Relaxed surfaces of Zr2PtSi2 (C2/m)

Miller indices refer to the conventional cell with roughly a = 10.1 Å, b = 4.0 Å, c = 9.6 Å, beta = 118.5°. A slab's termination, or an adsorbate's site, needn't be the most stable one. Unless it was free, the lattice is the bulk crystal's, which may come from another functional.

A (20-1) slab (6 Pt, 12 Si and 12 Zr atoms), relaxed in r2SCAN:
30
Lattice="3.9681 0 0 1.984 8.4741 0 0 0 28.6198" pbc="T T F"
Si 1.984 8.277 7.643
Zr 1.984 1.709 7.67
Zr 1.984 5.378 8.123
Si 3.968 3.517 8.407
Pt 3.968 7.359 8.669
Pt 3.968 1.401 9.663
Si 3.968 5.268 10.133
Si 1.984 0.598 10.736
Zr 1.984 3.439 10.69
Zr 1.984 7.003 10.861
Zr 3.968 1.488 12.599
Si 3.968 7.866 12.778
Zr 3.968 5.026 12.913
Si 1.984 3.157 13.491
Pt 1.984 7.085 13.866
Pt 1.984 1.019 14.754
Si 1.984 4.946 15.128
Zr 3.968 3.077 15.707
Si 3.968 0.237 15.842
Zr 3.968 6.616 16.021
Zr 1.984 1.101 17.759
Zr 1.984 4.664 17.93
Si 1.984 7.506 17.884
Si 3.968 2.835 18.487
Pt 3.968 6.702 18.957
Pt 3.968 0.744 19.951
Si 3.968 4.586 20.213
Zr 1.984 2.725 20.497
Zr 1.984 6.394 20.95
Si 3.968 8.301 20.976

A (001) slab (4 Pt, 8 Si and 8 Zr atoms), relaxed in r2SCAN:
20
Lattice="3.9681 0 0 1.984 5.101 0 0 0 30.8209" pbc="T T F"
Si 1.984 1.057 7.6
Pt 3.968 2.124 8.266
Zr 1.984 4.291 8.32
Si 3.968 3.628 10.165
Zr 1.984 1.356 10.376
Zr 1.984 4.332 12.021
Si 3.968 2.095 12.123
Zr 1.984 1.334 13.856
Pt 3.968 3.493 14.155
Si 1.984 4.642 14.882
Si 3.968 1.691 15.939
Pt 1.984 2.84 16.666
Zr 3.968 4.999 16.965
Si 1.984 4.238 18.698
Zr 3.968 2.001 18.8
Zr 3.968 4.977 20.445
Si 1.984 2.705 20.656
Zr 3.968 2.042 22.501
Pt 1.984 4.209 22.555
Si 1.984 0.174 23.221

A (112) slab (10 Pt, 20 Si and 20 Zr atoms), relaxed in r2SCAN:
50
Lattice="5.4732 0 0 -1.3032 12.3625 0 0 0 26.4277" pbc="T T F"
Si -0.578 5.565 7.514
Si 0.651 10.782 7.651
Pt 3.267 3.765 7.885
Zr 0.582 8.095 7.927
Zr 3.253 0.9 8.045
Pt 3.297 7.285 8.377
Si 0.511 0.196 8.495
Zr 0.523 2.996 8.509
Si 1.611 5.554 8.545
Zr 3.282 10.131 8.536
Si 3.601 2.854 10.014
Si -0.773 8.223 10.221
Zr 4.676 5.481 10.382
Zr 0.593 10.622 10.446
Pt 1.805 1.27 10.493
Pt 1.929 4.588 10.839
Zr 1.882 7.514 10.925
Zr 4.581 0.316 10.954
Si 3.237 9.941 11.231
Si 0.141 2.993 11.31
Si 2.181 0.118 12.566
Si 3.239 5.545 12.716
Zr 3.22 2.817 12.853
Zr 4.615 7.941 12.959
Pt -0.939 10.975 13.04
Pt 0.504 1.822 13.387
Zr 0.423 4.856 13.469
Zr 1.818 9.98 13.575
Si 1.799 7.252 13.711
Si 4.16 0.317 13.862
Si -0.577 9.804 15.118
Si 1.801 2.856 15.197
Zr 1.76 0.118 15.473
Zr 3.155 5.283 15.503
Pt 3.109 8.209 15.589
Pt 3.233 11.527 15.934
Zr 4.445 2.175 15.982
Zr 0.361 7.316 16.045
Si 0.338 4.574 16.207
Si 1.437 9.943 16.414
Si 0.357 0.239 17.933
Zr 1.756 2.666 17.891
Si 3.427 7.243 17.883
Zr -0.959 9.801 17.918
Pt 1.741 5.512 18.051
Zr 1.785 11.897 18.382
Zr 4.456 4.702 18.501
Pt 1.771 9.032 18.542
Si 4.386 2.015 18.777
Si 0.143 7.232 18.913

A (10-1) slab (6 Pt, 12 Si and 12 Zr atoms), relaxed in r2SCAN:
30
Lattice="3.9681 0 0 0 10.2036 0 0 0 26.3664" pbc="T T F"
Zr 0 9.231 7.578
Si 0 4.543 7.913
Si 1.984 0.811 8.028
Pt 0 2.131 7.995
Zr 1.984 6.408 8.398
Si 1.984 9.085 9.538
Zr 1.984 3.489 9.666
Pt 0 7.744 9.987
Si 0 5.307 10.232
Zr 0 0.783 10.407
Zr 1.984 6.422 11.753
Si 1.984 1.886 11.976
Pt 1.984 9.632 12.038
Zr 0 3.743 12.499
Si 0 8.357 12.5
Zr 0 0.745 13.867
Si 0 6.335 13.867
Pt 1.984 5.059 14.328
Si 1.984 2.601 14.39
Zr 1.984 8.269 14.613
Zr 0 3.704 15.96
Si 0 9.384 16.134
Pt 0 6.947 16.379
Zr 1.984 0.998 16.701
Si 1.984 5.606 16.829
Zr 1.984 8.283 17.968
Si 1.984 3.676 18.338
Pt 0 2.356 18.372
Si 0 10.148 18.453
Zr 0 5.461 18.789
